Relaxed structures from a DFT study of Li on Ir's site at the coherent twin boundary on (111) in Ir (Fm-3m)

They can include metastable forms and reference structures, such as a clean host or a free molecule. Learned potentials proposed many of the starting structures, and made any amorphous part.

A guest at one site (Ir191Li), relaxed in r2SCAN:
192
Lattice="8.1569 -4.7094 0 0 9.4187 0 0 0 35.5277" pbc="T T T"
Ir 4.078 -2.355 0.002
Ir 6.797 -2.355 0.002
Ir 2.719 0.001 0.002
Ir 5.44 -0.001 0.003
Ir 1.36 2.354 0.002
Ir 4.078 2.354 0.002
Ir 6.798 2.355 0.002
Ir 0 4.71 0.002
Ir 2.719 4.711 0.003
Ir 5.438 4.71 0.002
Ir 8.155 4.708 0.003
Ir 1.359 7.064 0.002
Ir 5.438 -3.14 2.221
Ir 1.359 -0.784 2.22
Ir 4.079 -0.784 2.22
Ir 6.802 -0.787 2.233
Ir 0.001 1.569 2.22
Ir 2.719 1.57 2.229
Ir 5.437 1.569 2.22
Ir 1.361 3.924 2.22
Ir 4.077 3.924 2.22
Ir 6.793 3.922 2.233
Ir 0 6.279 2.221
Ir 2.719 6.284 2.233
Ir 6.8 -3.92 4.449
Ir 5.433 -1.569 4.449
Ir 8.152 -1.567 4.44
Ir 6.794 0.789 4.449
Ir 5.443 3.142 4.44
Ir 1.357 5.49 4.449
Ir 4.08 5.49 4.449
Ir 0.005 7.85 4.449
Ir 2.719 7.843 4.44
Ir 1.362 0.786 4.45
Ir 4.076 0.786 4.45
Ir 2.719 3.137 4.45
Ir 4.074 -2.353 6.658
Ir 6.802 -2.352 6.658
Ir 0.017 0.01 6.666
Ir 2.719 0.01 6.672
Ir 5.421 0.01 6.666
Ir 1.368 2.35 6.672
Ir 4.07 2.35 6.672
Ir 6.793 2.358 6.658
Ir 0 4.704 6.658
Ir 2.719 4.69 6.666
Ir 5.438 4.704 6.658
Ir 1.364 7.066 6.658
Ir 5.438 -3.14 8.878
Ir 1.36 -0.773 8.878
Ir 4.078 -0.773 8.878
Ir 6.794 -0.783 8.878
Ir 0.011 1.565 8.878
Li 2.719 1.57 8.878
Ir 5.427 1.565 8.878
Ir 1.369 3.918 8.878
Ir 4.069 3.918 8.878
Ir 6.801 3.926 8.878
Ir 0 6.279 8.878
Ir 2.719 6.275 8.878
Ir 4.074 -2.353 11.099
Ir 6.802 -2.352 11.099
Ir 0.017 0.01 11.091
Ir 2.719 0.01 11.085
Ir 5.421 0.01 11.091
Ir 1.368 2.35 11.085
Ir 4.07 2.35 11.085
Ir 6.793 2.358 11.099
Ir 0 4.704 11.099
Ir 2.719 4.69 11.091
Ir 5.438 4.704 11.099
Ir 1.364 7.066 11.099
Ir 6.8 -3.92 13.307
Ir 5.433 -1.569 13.307
Ir 8.152 -1.567 13.316
Ir 1.362 0.786 13.306
Ir 4.076 0.786 13.306
Ir 6.794 0.789 13.307
Ir 2.719 3.137 13.306
Ir 5.443 3.142 13.316
Ir 1.357 5.49 13.307
Ir 4.08 5.49 13.307
Ir 0.005 7.85 13.307
Ir 2.719 7.843 13.316
Ir 5.438 -3.14 15.536
Ir 1.359 -0.784 15.537
Ir 4.079 -0.784 15.537
Ir 6.802 -0.787 15.524
Ir 0.001 1.569 15.537
Ir 2.719 1.57 15.528
Ir 5.437 1.569 15.537
Ir 1.361 3.924 15.537
Ir 4.077 3.924 15.537
Ir 6.793 3.922 15.524
Ir 0 6.279 15.536
Ir 2.719 6.284 15.524
Ir 4.078 -2.355 17.755
Ir 6.797 -2.355 17.755
Ir 2.719 0.001 17.755
Ir 5.44 -0.001 17.753
Ir 1.36 2.354 17.755
Ir 4.078 2.354 17.755
Ir 6.798 2.355 17.755
Ir 0 4.71 17.755
Ir 2.719 4.711 17.753
Ir 5.438 4.71 17.755
Ir 8.155 4.708 17.753
Ir 1.359 7.064 17.755
Ir 6.797 -3.924 19.975
Ir 2.719 -1.569 19.976
Ir 5.438 -1.57 19.975
Ir 1.361 0.786 19.978
Ir 4.077 0.786 19.978
Ir 6.798 0.785 19.975
Ir 0 3.139 19.976
Ir 2.719 3.138 19.978
Ir 5.438 3.139 19.976
Ir 1.359 5.494 19.975
Ir 4.079 5.494 19.975
Ir 0 7.849 19.975
Ir 5.438 -3.14 22.202
Ir 1.359 -0.785 22.202
Ir 4.079 -0.785 22.202
Ir 6.797 -0.785 22.199
Ir 0 1.57 22.202
Ir 2.719 1.57 22.202
Ir 5.438 1.57 22.202
Ir 1.359 3.925 22.202
Ir 4.079 3.925 22.202
Ir 6.798 3.925 22.199
Ir 0 6.279 22.202
Ir 2.719 6.279 22.199
Ir 4.078 -2.355 24.411
Ir 6.797 -2.354 24.411
Ir 2.719 0 24.411
Ir 5.439 -0.001 24.412
Ir 1.36 2.354 24.411
Ir 4.078 2.354 24.411
Ir 6.797 2.355 24.411
Ir 0 4.709 24.411
Ir 2.719 4.71 24.412
Ir 5.438 4.709 24.411
Ir 8.156 4.709 24.412
Ir 1.36 7.064 24.411
Ir 6.797 -3.924 26.642
Ir 2.719 -1.57 26.642
Ir 5.438 -1.57 26.642
Ir 1.36 0.785 26.642
Ir 4.078 0.785 26.642
Ir 6.798 0.785 26.642
Ir 0 3.139 26.642
Ir 2.719 3.139 26.642
Ir 5.438 3.139 26.642
Ir 1.359 5.494 26.642
Ir 4.079 5.494 26.642
Ir 0 7.849 26.642
Ir 4.078 -2.355 28.873
Ir 6.797 -2.354 28.873
Ir 2.719 0 28.874
Ir 5.439 -0.001 28.873
Ir 1.36 2.354 28.874
Ir 4.078 2.354 28.874
Ir 6.797 2.355 28.873
Ir 0 4.709 28.873
Ir 2.719 4.71 28.873
Ir 5.438 4.709 28.873
Ir 8.156 4.709 28.873
Ir 1.36 7.064 28.873
Ir 5.438 -3.14 31.083
Ir 1.359 -0.785 31.083
Ir 4.079 -0.785 31.083
Ir 6.797 -0.785 31.086
Ir 0 1.57 31.083
Ir 2.719 1.57 31.083
Ir 5.438 1.57 31.083
Ir 1.359 3.925 31.083
Ir 4.079 3.925 31.083
Ir 6.798 3.925 31.086
Ir 0 6.279 31.083
Ir 2.719 6.279 31.086
Ir 6.797 -3.924 33.309
Ir 2.719 -1.569 33.309
Ir 5.438 -1.57 33.309
Ir 1.361 0.786 33.306
Ir 4.077 0.786 33.306
Ir 6.798 0.785 33.309
Ir 0 3.139 33.309
Ir 2.719 3.138 33.306
Ir 5.438 3.139 33.309
Ir 1.359 5.494 33.309
Ir 4.079 5.494 33.309
Ir 0 7.849 33.309

A guest at one site (Ir191Li), relaxed in r2SCAN:
192
Lattice="8.1569 -4.7094 0 0 9.4187 0 0 0 35.5277" pbc="T T T"
Ir 4.083 -2.357 0.012
Ir 6.798 -2.353 -0.002
Ir 0 0 0.005
Ir 2.72 -0.001 -0.002
Ir 5.438 0 0.001
Ir 1.359 2.356 -0.002
Ir 4.074 2.352 0.012
Ir 6.796 2.355 -0.002
Ir 0 4.714 0.012
Ir 2.719 4.709 0.001
Ir 5.437 4.708 -0.002
Ir 1.361 7.064 -0.002
Ir 5.437 -3.139 2.218
Ir 1.357 -0.783 2.223
Ir 4.074 -0.781 2.224
Ir 6.796 -0.79 2.224
Ir 0 1.566 2.223
Ir 2.72 1.57 2.218
Ir 5.443 1.571 2.224
Ir 1.361 3.919 2.224
Ir 4.083 3.928 2.224
Ir 6.8 3.926 2.223
Ir 0 6.278 2.218
Ir 2.713 6.281 2.224
Ir 6.802 -3.927 4.449
Ir 5.436 -1.573 4.448
Ir 1.355 0.782 4.449
Ir 4.077 0.788 4.448
Ir 6.801 0.784 4.448
Ir 2.721 3.137 4.448
Ir 1.356 5.494 4.448
Ir 4.08 5.498 4.448
Ir 0 7.855 4.449
Ir 2.706 -1.562 4.459
Ir 0 3.124 4.459
Ir 5.451 3.147 4.459
Ir 5.438 0 6.649
Ir 2.719 4.709 6.649
Ir 4.078 -2.355 6.654
Ir 6.811 -2.38 6.652
Li 0 0 6.664
Ir 2.69 0 6.652
Ir 1.346 2.33 6.652
Ir 4.078 2.355 6.654
Ir 6.812 2.379 6.652
Ir 0 4.709 6.654
Ir 5.466 4.71 6.652
Ir 1.345 7.089 6.652
Ir 5.448 -3.146 8.862
Ir 1.354 -0.782 8.866
Ir 4.077 -0.787 8.874
Ir 6.8 -0.785 8.874
Ir 0 1.563 8.866
Ir 2.708 1.564 8.862
Ir 5.437 1.572 8.874
Ir 1.357 3.924 8.874
Ir 4.08 3.923 8.874
Ir 6.803 3.928 8.866
Ir 0 6.291 8.862
Ir 2.72 6.282 8.874
Ir 4.079 -2.355 11.103
Ir 6.796 -2.355 11.101
Ir 0 0 11.072
Ir 2.719 0.001 11.101
Ir 5.438 0 11.102
Ir 1.361 2.354 11.101
Ir 4.078 2.354 11.103
Ir 6.798 2.354 11.101
Ir 0 4.71 11.103
Ir 2.719 4.709 11.102
Ir 5.438 4.711 11.101
Ir 1.359 7.063 11.101
Ir 6.8 -3.926 13.31
Ir 2.718 -1.569 13.313
Ir 5.439 -1.571 13.309
Ir 1.357 0.784 13.31
Ir 4.077 0.785 13.309
Ir 6.798 0.786 13.309
Ir 0 3.138 13.313
Ir 2.718 3.138 13.309
Ir 5.439 3.14 13.313
Ir 1.359 5.496 13.309
Ir 4.08 5.494 13.309
Ir 0 7.852 13.31
Ir 5.438 -3.14 15.535
Ir 1.359 -0.785 15.535
Ir 4.079 -0.785 15.535
Ir 6.797 -0.785 15.535
Ir 0 1.57 15.535
Ir 2.719 1.57 15.535
Ir 5.438 1.569 15.535
Ir 1.36 3.925 15.535
Ir 4.078 3.925 15.535
Ir 6.797 3.925 15.535
Ir 0 6.279 15.535
Ir 2.719 6.278 15.535
Ir 4.079 -2.355 17.755
Ir 6.798 -2.355 17.757
Ir 0 0 17.757
Ir 2.719 0 17.757
Ir 5.438 0 17.755
Ir 1.359 2.355 17.757
Ir 4.078 2.354 17.755
Ir 6.797 2.355 17.757
Ir 0 4.71 17.755
Ir 2.719 4.709 17.755
Ir 5.438 4.709 17.757
Ir 1.359 7.064 17.757
Ir 6.797 -3.924 19.978
Ir 2.719 -1.57 19.978
Ir 5.438 -1.57 19.978
Ir 1.36 0.785 19.978
Ir 4.079 0.785 19.978
Ir 6.797 0.785 19.978
Ir 0 3.14 19.978
Ir 2.719 3.14 19.978
Ir 5.438 3.14 19.978
Ir 1.36 5.494 19.978
Ir 4.078 5.494 19.978
Ir 0 7.849 19.978
Ir 5.438 -3.14 22.202
Ir 1.359 -0.785 22.203
Ir 4.079 -0.785 22.202
Ir 6.797 -0.785 22.202
Ir 0 1.57 22.203
Ir 2.719 1.57 22.202
Ir 5.438 1.57 22.202
Ir 1.359 3.925 22.202
Ir 4.078 3.924 22.202
Ir 6.797 3.924 22.203
Ir 0 6.279 22.202
Ir 2.719 6.279 22.202
Ir 4.078 -2.355 24.412
Ir 6.797 -2.355 24.412
Ir 0 0 24.412
Ir 2.719 0 24.412
Ir 5.438 0 24.413
Ir 1.36 2.355 24.412
Ir 4.078 2.355 24.412
Ir 6.797 2.355 24.412
Ir 0 4.709 24.412
Ir 2.719 4.709 24.413
Ir 5.438 4.709 24.412
Ir 1.36 7.064 24.412
Ir 6.798 -3.925 26.643
Ir 2.719 -1.57 26.643
Ir 5.438 -1.57 26.643
Ir 1.359 0.785 26.643
Ir 4.078 0.785 26.643
Ir 6.797 0.785 26.643
Ir 0 3.14 26.643
Ir 2.719 3.14 26.643
Ir 5.438 3.14 26.643
Ir 1.36 5.495 26.643
Ir 4.079 5.494 26.643
Ir 0 7.849 26.643
Ir 4.078 -2.354 28.876
Ir 6.797 -2.354 28.873
Ir 0 0 28.875
Ir 2.72 0 28.873
Ir 5.438 0 28.874
Ir 1.36 2.355 28.873
Ir 4.079 2.355 28.876
Ir 6.797 2.354 28.873
Ir 0 4.709 28.876
Ir 2.719 4.709 28.874
Ir 5.437 4.709 28.873
Ir 1.36 7.064 28.873
Ir 5.438 -3.14 31.084
Ir 1.359 -0.784 31.081
Ir 4.079 -0.785 31.086
Ir 6.797 -0.785 31.086
Ir 0 1.569 31.081
Ir 2.719 1.57 31.084
Ir 5.438 1.57 31.086
Ir 1.36 3.925 31.086
Ir 4.078 3.925 31.086
Ir 6.798 3.925 31.081
Ir 0 6.28 31.084
Ir 2.719 6.279 31.086
Ir 6.798 -3.925 33.309
Ir 2.719 -1.57 33.309
Ir 5.438 -1.57 33.309
Ir 1.359 0.785 33.309
Ir 4.079 0.785 33.309
Ir 6.798 0.785 33.309
Ir 0 3.14 33.309
Ir 2.719 3.14 33.309
Ir 5.438 3.139 33.309
Ir 1.359 5.494 33.309
Ir 4.078 5.495 33.309
Ir 0 7.849 33.309

A guest at one site (Ir191Li), relaxed in r2SCAN:
192
Lattice="8.1569 -4.7094 0 0 9.4187 0 0 0 35.5277" pbc="T T T"
Ir 0.003 0.001 0.001
Ir 2.716 0.001 0.001
Ir 5.434 0.004 0.004
Ir 8.155 -0.005 0.004
Ir 1.359 2.352 0.001
Ir 6.803 2.356 0.004
Ir 2.721 4.704 0.004
Ir 5.442 4.713 0.004
Ir 4.073 7.065 0.004
Ir 5.44 -3.135 2.223
Ir 1.359 -0.777 2.225
Ir 4.065 -0.777 2.232
Ir 6.795 -0.789 2.223
Ir 0.007 1.566 2.225
Ir 2.712 1.566 2.225
Ir 5.436 1.574 2.223
Ir 1.359 3.909 2.232
Ir 4.081 3.921 2.223
Ir 6.811 3.932 2.232
Ir 0.005 6.279 2.223
Ir 2.714 6.279 2.223
Ir 6.821 -3.924 4.44
Ir 5.437 -1.569 4.441
Ir 2.707 -1.55 4.44
Li 1.359 0.785 4.43
Ir 4.055 0.785 4.44
Ir 6.797 0.785 4.441
Ir 0.011 3.119 4.44
Ir 2.708 3.119 4.44
Ir 5.439 3.14 4.441
Ir 1.359 5.493 4.441
Ir 4.078 5.494 4.441
Ir 0.012 7.869 4.44
Ir 4.081 -2.35 6.643
Ir 6.81 -2.362 6.633
Ir 0.013 0.007 6.638
Ir 2.706 0.007 6.638
Ir 5.435 -0.004 6.643
Ir 1.359 2.34 6.638
Ir 4.065 2.347 6.633
Ir 6.795 2.359 6.643
Ir 0.005 4.709 6.643
Ir 2.714 4.709 6.643
Ir 5.441 4.705 6.643
Ir 1.359 7.079 6.633
Ir 8.156 -3.139 8.876
Ir 4.074 -0.783 8.881
Ir 6.801 -0.785 8.871
Ir 2.72 1.571 8.876
Ir 5.435 1.567 8.871
Ir 8.155 1.573 8.871
Ir 1.359 3.92 8.881
Ir 4.074 3.924 8.871
Ir 6.801 3.927 8.881
Ir 2.72 6.283 8.871
Ir 5.44 6.276 8.871
Ir 1.359 8.632 8.876
Ir 4.08 -2.353 11.102
Ir 6.797 -2.354 11.103
Ir 0 0 11.105
Ir 2.719 0 11.105
Ir 5.438 -0.002 11.102
Ir 1.359 2.355 11.105
Ir 4.079 2.355 11.103
Ir 6.796 2.356 11.102
Ir 0.002 4.71 11.102
Ir 2.717 4.71 11.102
Ir 5.438 4.707 11.102
Ir 1.359 7.064 11.103
Ir 6.797 -3.924 13.313
Ir 2.719 -1.57 13.313
Ir 5.437 -1.57 13.312
Ir 1.359 0.785 13.314
Ir 4.079 0.785 13.313
Ir 6.797 0.785 13.31
Ir 0 3.139 13.313
Ir 2.719 3.139 13.313
Ir 5.438 3.14 13.312
Ir 1.359 5.494 13.312
Ir 4.078 5.494 13.31
Ir 0 7.849 13.313
Ir 5.438 -3.139 15.537
Ir 1.359 -0.785 15.537
Ir 4.079 -0.785 15.538
Ir 6.797 -0.785 15.537
Ir 0 1.57 15.537
Ir 2.719 1.57 15.537
Ir 5.437 1.57 15.537
Ir 1.359 3.925 15.538
Ir 4.078 3.924 15.537
Ir 6.797 3.924 15.538
Ir 0 6.279 15.537
Ir 2.719 6.279 15.537
Ir 4.078 -2.355 17.758
Ir 6.797 -2.355 17.758
Ir 0 0 17.758
Ir 2.719 0 17.758
Ir 5.438 0 17.758
Ir 1.359 2.355 17.758
Ir 4.079 2.355 17.758
Ir 6.797 2.355 17.758
Ir 0 4.709 17.758
Ir 2.719 4.709 17.758
Ir 5.438 4.709 17.758
Ir 1.359 7.064 17.758
Ir 6.797 -3.924 19.98
Ir 2.719 -1.57 19.98
Ir 5.438 -1.57 19.98
Ir 1.359 0.785 19.981
Ir 4.078 0.785 19.98
Ir 6.797 0.785 19.979
Ir 0 3.14 19.98
Ir 2.719 3.14 19.98
Ir 5.438 3.14 19.98
Ir 1.359 5.494 19.98
Ir 4.078 5.494 19.979
Ir 0 7.849 19.98
Ir 5.438 -3.139 22.204
Ir 1.359 -0.785 22.204
Ir 4.079 -0.785 22.204
Ir 6.797 -0.785 22.204
Ir 0 1.57 22.204
Ir 2.719 1.57 22.204
Ir 5.438 1.57 22.204
Ir 1.359 3.925 22.204
Ir 4.079 3.924 22.204
Ir 6.797 3.924 22.204
Ir 0 6.279 22.204
Ir 2.719 6.279 22.204
Ir 4.078 -2.355 24.414
Ir 6.797 -2.354 24.414
Ir 0 0 24.413
Ir 2.719 0 24.413
Ir 5.438 0 24.414
Ir 1.359 2.355 24.413
Ir 4.079 2.355 24.414
Ir 6.797 2.355 24.414
Ir 0 4.709 24.414
Ir 2.719 4.709 24.414
Ir 5.438 4.709 24.414
Ir 1.359 7.064 24.414
Ir 6.797 -3.924 26.643
Ir 2.719 -1.57 26.643
Ir 5.437 -1.569 26.647
Ir 1.359 0.785 26.645
Ir 4.079 0.785 26.643
Ir 6.797 0.785 26.644
Ir 0 3.14 26.643
Ir 2.719 3.14 26.643
Ir 5.438 3.14 26.647
Ir 1.359 5.494 26.647
Ir 4.078 5.494 26.644
Ir 0 7.849 26.643
Ir 4.079 -2.355 28.876
Ir 6.798 -2.355 28.875
Ir 0.001 0 28.872
Ir 2.718 0 28.872
Ir 5.438 0 28.876
Ir 1.359 2.354 28.872
Ir 4.078 2.355 28.875
Ir 6.797 2.355 28.876
Ir 0 4.71 28.876
Ir 2.719 4.71 28.876
Ir 5.438 4.709 28.876
Ir 1.359 7.064 28.875
Ir 5.438 -3.139 31.085
Ir 1.359 -0.785 31.084
Ir 4.079 -0.785 31.085
Ir 6.797 -0.785 31.085
Ir 0 1.57 31.084
Ir 2.719 1.57 31.084
Ir 5.438 1.57 31.085
Ir 1.359 3.925 31.085
Ir 4.079 3.924 31.085
Ir 6.797 3.924 31.085
Ir 0 6.279 31.085
Ir 2.719 6.279 31.085
Ir 2.72 -1.57 33.305
Ir 5.442 -1.572 33.318
Ir 1.359 0.785 33.312
Ir 4.079 0.784 33.305
Ir 6.797 0.785 33.309
Ir 0 3.14 33.305
Ir 2.718 3.14 33.305
Ir 5.434 3.137 33.318
Ir 8.156 3.14 33.305
Ir 1.359 5.499 33.318
Ir 4.078 5.494 33.309
Ir 6.797 5.494 33.305
Ir 6.796 -2.354 35.524
Ir 4.08 2.356 35.524
Ir 1.359 7.062 35.524

A guest at one site (Ir191Li), relaxed in r2SCAN:
192
Lattice="8.1569 -4.7094 0 0 9.4187 0 0 0 35.5277" pbc="T T T"
Ir 6.799 -2.351 0.002
Ir 0.013 0.008 0.013
Ir 2.719 0.007 0.005
Ir 5.424 0.008 0.013
Ir 8.154 -0.004 0.002
Ir 1.366 2.351 0.005
Ir 4.072 2.351 0.005
Ir 6.796 2.359 0.002
Ir 2.719 4.694 0.013
Ir 5.441 4.706 0.002
Ir 1.364 7.064 0.002
Ir 4.074 7.064 0.002
Ir 5.438 -3.14 2.217
Ir 1.37 -0.765 2.216
Ir 4.067 -0.765 2.216
Ir 6.798 -0.785 2.217
Ir 0.022 1.569 2.216
Li 2.719 1.57 2.217
Ir 5.415 1.569 2.216
Ir 1.371 3.905 2.216
Ir 4.067 3.905 2.216
Ir 6.797 3.924 2.217
Ir 0 6.279 2.217
Ir 2.719 6.279 2.217
Ir 2.719 -1.555 4.424
Ir 5.44 -1.566 4.435
Ir 1.364 0.788 4.432
Ir 4.074 0.788 4.432
Ir 6.795 0.781 4.435
Ir 0.013 3.132 4.424
Ir 2.719 3.134 4.432
Ir 5.425 3.132 4.424
Ir 8.154 3.143 4.435
Ir 1.364 5.494 4.435
Ir 4.074 5.494 4.435
Ir 6.8 5.49 4.435
Ir 6.801 -2.359 6.642
Ir 4.08 -2.349 6.642
Ir 2.719 0.004 6.643
Ir 5.441 -0.002 6.649
Ir 1.363 2.353 6.643
Ir 4.075 2.353 6.643
Ir 6.793 2.351 6.642
Ir 0.005 4.708 6.642
Ir 2.719 4.713 6.649
Ir 5.433 4.708 6.642
Ir 8.154 4.707 6.649
Ir 1.358 7.069 6.642
Ir 5.438 -3.14 8.875
Ir 1.36 -0.785 8.877
Ir 4.078 -0.785 8.877
Ir 6.792 -0.782 8.865
Ir 0.001 1.57 8.877
Ir 2.719 1.57 8.87
Ir 5.437 1.57 8.877
Ir 1.359 3.924 8.877
Ir 4.079 3.924 8.877
Ir 6.803 3.927 8.865
Ir 0 6.279 8.875
Ir 2.719 6.273 8.865
Ir 6.796 -2.353 11.103
Ir 0 0 11.105
Ir 2.719 0 11.104
Ir 5.438 0 11.105
Ir 8.155 0 11.103
Ir 1.359 2.355 11.104
Ir 4.079 2.355 11.104
Ir 6.798 2.356 11.103
Ir 2.719 4.709 11.105
Ir 5.44 4.709 11.103
Ir 1.36 7.062 11.103
Ir 4.077 7.062 11.103
Ir 6.797 -3.925 13.314
Ir 2.719 -1.57 13.313
Ir 5.438 -1.57 13.314
Ir 1.359 0.785 13.315
Ir 4.079 0.785 13.315
Ir 6.798 0.785 13.314
Ir 0 3.14 13.313
Ir 2.719 3.14 13.315
Ir 5.438 3.14 13.313
Ir 1.359 5.495 13.314
Ir 4.079 5.495 13.314
Ir 0 7.849 13.314
Ir 5.438 -3.14 15.539
Ir 1.36 -0.785 15.539
Ir 4.078 -0.785 15.539
Ir 6.797 -0.785 15.537
Ir 0 1.57 15.539
Ir 2.719 1.57 15.538
Ir 5.438 1.57 15.539
Ir 1.359 3.924 15.539
Ir 4.079 3.924 15.539
Ir 6.798 3.925 15.537
Ir 0 6.279 15.539
Ir 2.719 6.279 15.537
Ir 4.078 -2.355 17.759
Ir 6.798 -2.355 17.759
Ir 0 0 17.76
Ir 2.719 0 17.76
Ir 5.438 0 17.76
Ir 1.36 2.355 17.76
Ir 4.078 2.355 17.76
Ir 6.797 2.355 17.759
Ir 0 4.709 17.759
Ir 2.719 4.71 17.76
Ir 5.438 4.709 17.759
Ir 1.36 7.064 17.759
Ir 6.797 -3.925 19.981
Ir 2.719 -1.57 19.981
Ir 5.438 -1.57 19.981
Ir 1.359 0.785 19.98
Ir 4.079 0.785 19.98
Ir 6.797 0.784 19.981
Ir 0 3.14 19.981
Ir 2.719 3.14 19.98
Ir 5.438 3.14 19.981
Ir 1.36 5.495 19.981
Ir 4.078 5.495 19.981
Ir 0 7.849 19.981
Ir 5.438 -3.14 22.205
Ir 1.36 -0.785 22.205
Ir 4.078 -0.785 22.205
Ir 6.797 -0.785 22.205
Ir 0 1.57 22.205
Ir 2.719 1.57 22.204
Ir 5.438 1.57 22.205
Ir 1.359 3.924 22.205
Ir 4.079 3.924 22.205
Ir 6.797 3.925 22.205
Ir 0 6.279 22.205
Ir 2.719 6.279 22.205
Ir 4.079 -2.355 24.415
Ir 6.797 -2.355 24.415
Ir 0 0 24.415
Ir 2.719 0 24.414
Ir 5.438 0 24.415
Ir 1.36 2.355 24.414
Ir 4.078 2.355 24.414
Ir 6.798 2.355 24.415
Ir 0 4.71 24.415
Ir 2.719 4.71 24.415
Ir 5.438 4.71 24.415
Ir 1.359 7.064 24.415
Ir 6.797 -3.924 26.646
Ir 2.719 -1.569 26.646
Ir 5.438 -1.57 26.646
Ir 1.36 0.785 26.642
Ir 4.078 0.785 26.642
Ir 6.798 0.785 26.646
Ir 0.001 3.139 26.646
Ir 2.719 3.139 26.642
Ir 5.437 3.139 26.646
Ir 1.359 5.494 26.646
Ir 4.079 5.494 26.646
Ir 0 7.849 26.646
Ir 4.078 -2.355 28.876
Ir 6.797 -2.355 28.876
Ir 2.719 0.001 28.875
Ir 5.439 -0.001 28.876
Ir 1.36 2.354 28.875
Ir 4.078 2.354 28.875
Ir 6.798 2.355 28.876
Ir 0 4.709 28.876
Ir 2.719 4.711 28.876
Ir 5.438 4.709 28.876
Ir 8.155 4.709 28.876
Ir 1.36 7.064 28.876
Ir 5.438 -3.14 31.084
Ir 1.358 -0.785 31.081
Ir 4.079 -0.785 31.081
Ir 6.802 -0.787 31.094
Ir 0 1.569 31.081
Ir 2.719 1.57 31.088
Ir 5.438 1.569 31.081
Ir 1.36 3.925 31.081
Ir 4.078 3.925 31.081
Ir 6.793 3.922 31.094
Ir 0 6.279 31.084
Ir 2.719 6.284 31.094
Ir 6.801 -3.92 33.31
Ir 5.432 -1.569 33.31
Ir 8.156 -1.569 33.303
Ir 1.362 0.786 33.309
Ir 4.076 0.786 33.309
Ir 6.793 0.789 33.31
Ir 2.719 3.137 33.309
Ir 5.439 3.14 33.303
Ir 1.358 5.489 33.31
Ir 4.08 5.489 33.31
Ir 2.719 7.847 33.303
Ir 0.006 7.85 33.31
